Relaxed structures from a DFT study of C at the coherent interface of Rh(111) with Ru(0001)

They can include metastable forms and reference structures, such as a clean host or a free molecule. Learned potentials proposed many of the starting structures, and made any amorphous part.

A slab (Rh84Ru48), relaxed in r2SCAN with the first 24 atoms held:
132
Lattice="8.0618 4.6545 0 -8.0618 4.6545 0 0 0 34.64" pbc="T T F"
Ru -0.002 0.003 12.831
Ru -4.033 2.33 12.831
Ru -1.346 2.33 12.831
Ru 1.341 2.33 12.831
Ru 4.029 2.33 12.831
Ru -5.377 4.657 12.831
Ru -2.689 4.657 12.831
Ru -0.002 4.657 12.831
Ru 2.685 4.657 12.831
Ru 5.372 4.657 12.831
Ru -1.346 6.984 12.831
Ru 1.341 6.984 12.831
Rh -2.69 1.555 14.995
Rh -0.002 1.554 14.995
Rh 2.685 1.555 14.995
Rh -6.721 3.882 14.995
Rh -4.033 3.881 14.995
Rh -1.346 3.881 14.995
Rh 1.341 3.881 14.995
Rh 4.029 3.881 14.995
Rh 6.716 3.882 14.995
Rh -2.689 6.209 14.995
Rh -0.002 6.209 14.995
Rh 2.685 6.209 14.995
Ru -2.687 1.555 6.505
Ru 0 1.555 6.506
Ru 2.687 1.555 6.505
Ru -6.719 3.883 6.506
Ru -4.031 3.883 6.506
Ru -1.344 3.883 6.506
Ru 1.344 3.883 6.506
Ru 4.03 3.883 6.506
Ru 6.718 3.882 6.506
Ru -2.688 6.209 6.506
Ru 0 6.21 6.505
Ru 2.687 6.209 6.506
Ru -0.001 0.003 8.566
Ru -4.032 2.33 8.566
Ru -1.345 2.33 8.566
Ru 1.342 2.33 8.566
Ru 4.03 2.33 8.566
Ru -5.376 4.657 8.566
Ru -2.689 4.658 8.566
Ru -0.001 4.658 8.566
Ru 2.686 4.658 8.566
Ru 5.373 4.657 8.566
Ru -1.345 6.985 8.566
Ru 1.343 6.985 8.566
Ru -2.69 1.554 10.712
Ru -0.003 1.554 10.712
Ru 2.684 1.554 10.712
Ru -6.721 3.881 10.712
Ru -4.034 3.881 10.712
Ru -1.346 3.881 10.712
Ru 1.341 3.881 10.712
Ru 4.028 3.881 10.712
Ru 6.715 3.881 10.712
Ru -2.69 6.208 10.712
Ru -0.003 6.208 10.712
Ru 2.684 6.208 10.712
Rh -1.346 0.778 17.223
Rh 1.341 0.778 17.223
Rh -5.377 3.105 17.223
Rh -2.69 3.105 17.223
Rh -0.002 3.105 17.223
Rh 2.685 3.106 17.223
Rh 5.372 3.105 17.223
Rh -4.033 5.433 17.223
Rh -1.346 5.433 17.223
Rh 1.341 5.433 17.223
Rh 4.028 5.433 17.223
Rh -0.003 7.76 17.223
Rh -1.348 2.329 19.416
Rh 1.339 2.329 19.416
Rh 4.027 2.329 19.416
Rh -5.379 4.656 19.416
Rh -2.692 4.656 19.416
Rh -0.004 4.656 19.416
Rh 2.683 4.656 19.416
Rh 5.37 4.656 19.416
Rh 8.058 4.656 19.416
Rh -1.348 6.983 19.416
Rh 1.339 6.983 19.416
Rh 4.027 6.983 19.416
Rh -0.005 1.552 21.61
Rh 2.682 1.552 21.61
Rh -4.036 3.88 21.61
Rh -1.349 3.88 21.61
Rh 1.338 3.88 21.61
Rh 4.026 3.88 21.61
Rh 6.713 3.88 21.61
Rh -2.692 6.207 21.61
Rh -0.005 6.207 21.61
Rh 2.682 6.207 21.61
Rh 5.369 6.207 21.61
Rh 1.339 8.534 21.61
Rh 1.337 0.776 23.814
Rh -2.694 3.103 23.814
Rh -0.006 3.103 23.814
Rh 2.681 3.103 23.814
Rh 5.368 3.103 23.814
Rh -4.037 5.43 23.814
Rh -1.35 5.43 23.814
Rh 1.337 5.43 23.814
Rh 4.024 5.43 23.814
Rh 6.712 5.43 23.814
Rh -0.007 7.758 23.814
Rh 2.681 7.758 23.814
Rh -1.35 2.328 25.992
Rh 1.338 2.328 25.992
Rh 4.025 2.328 25.992
Rh -5.381 4.655 25.992
Rh -2.693 4.655 25.992
Rh -0.006 4.655 25.992
Rh 2.681 4.655 25.992
Rh 5.368 4.655 25.992
Rh 8.056 4.655 25.992
Rh -1.35 6.982 25.992
Rh 1.338 6.982 25.992
Rh 4.025 6.982 25.992
Rh -0.009 1.55 28.145
Rh 2.678 1.55 28.145
Rh -4.04 3.877 28.145
Rh -1.353 3.877 28.145
Rh 1.334 3.877 28.145
Rh 4.022 3.877 28.145
Rh 6.709 3.877 28.145
Rh -2.696 6.205 28.145
Rh -0.009 6.205 28.145
Rh 2.678 6.205 28.145
Rh 5.365 6.205 28.145
Rh 1.334 8.532 28.145
